Relaxed crystal structures

PdTe2Cl6 (P-1), relaxed in r2SCAN+rVV10:
{"group": "P-1", "cell": {"a": 5.1, "b": 6.084, "c": 8.476, "alpha": 102.37, "beta": 94.07, "gamma": 99.96}, "sites": [["Pd", "1a", 0, 0, 0], ["Te", "2i", 0.3639, 0.2904, 0.2038], ["Cl", "2i", 0.0939, 0.5766, 0.233], ["Cl", "2i", 0.2916, 0.2044, 0.4533], ["Cl", "2i", 0.3128, 0.0592, 0.8195]]}

Tl2GeCl6 (Fm-3m), relaxed in r2SCAN+rVV10:
{"group": "Fm-3m", "cell": {"a": 9.67}, "sites": [["Ge", "4a", 0, 0, 0], ["Tl", "8c", 0.25, 0.25, 0.25], ["Cl", "24e", 0.2383, 0, 0]]}

In2GeCl6 (Fm-3m), relaxed in r2SCAN+rVV10:
{"group": "Fm-3m", "cell": {"a": 9.641}, "sites": [["Ge", "4a", 0, 0, 0], ["In", "8c", 0.25, 0.25, 0.25], ["Cl", "24e", 0.239, 0, 0]]}

Ag2GeCl6 (P-31m), relaxed in r2SCAN+rVV10:
{"group": "P-31m", "cell": {"a": 6.265, "c": 5.834}, "sites": [["Ge", "1a", 0, 0, 0], ["Ag", "2d", "1/3", "2/3", 0.5], ["Cl", "6k", 0.3065, 0, 0.2257]]}

Ag2SnCl6 (P-31m), relaxed in r2SCAN+rVV10:
{"group": "P-31m", "cell": {"a": 6.419, "c": 5.962}, "sites": [["Sn", "1a", 0, 0, 0], ["Ag", "2d", "1/3", "2/3", 0.5], ["Cl", "6k", 0.317, 0, 0.2339]]}

CdIn2Cl6 (R3), relaxed in r2SCAN+rVV10:
{"group": "R3", "cell": {"a": 7.064, "c": 17.188}, "sites": [["In", "3a", 0, 0, 0], ["Cd", "3a", 0, 0, 0.4917], ["In", "3a", 0, 0, 0.2418], ["Cl", "9b", 0.4317, 0.0046, 0.2499], ["Cl", "9b", 0.5972, 0.9845, 0.7504]]}

MgIn2Cl6 (R3), relaxed in r2SCAN+rVV10:
{"group": "R3", "cell": {"a": 6.938, "c": 16.983}, "sites": [["In", "3a", 0, 0, 0], ["Mg", "3a", 0, 0, 0.4943], ["In", "3a", 0, 0, 0.2475], ["Cl", "9b", 0.4377, 0.9991, 0.2465], ["Cl", "9b", 0.593, 1, 0.748]]}

CdIn2Cl6 (P312), relaxed in r2SCAN+rVV10:
{"group": "P312", "cell": {"a": 6.685, "c": 6.76}, "sites": [["In", "1a", 0, 0, 0], ["Cd", "1d", "1/3", "2/3", 0.5], ["In", "1f", "2/3", "1/3", 0.5], ["Cl", "6l", 0.3747, 0.0109, 0.2819]]}
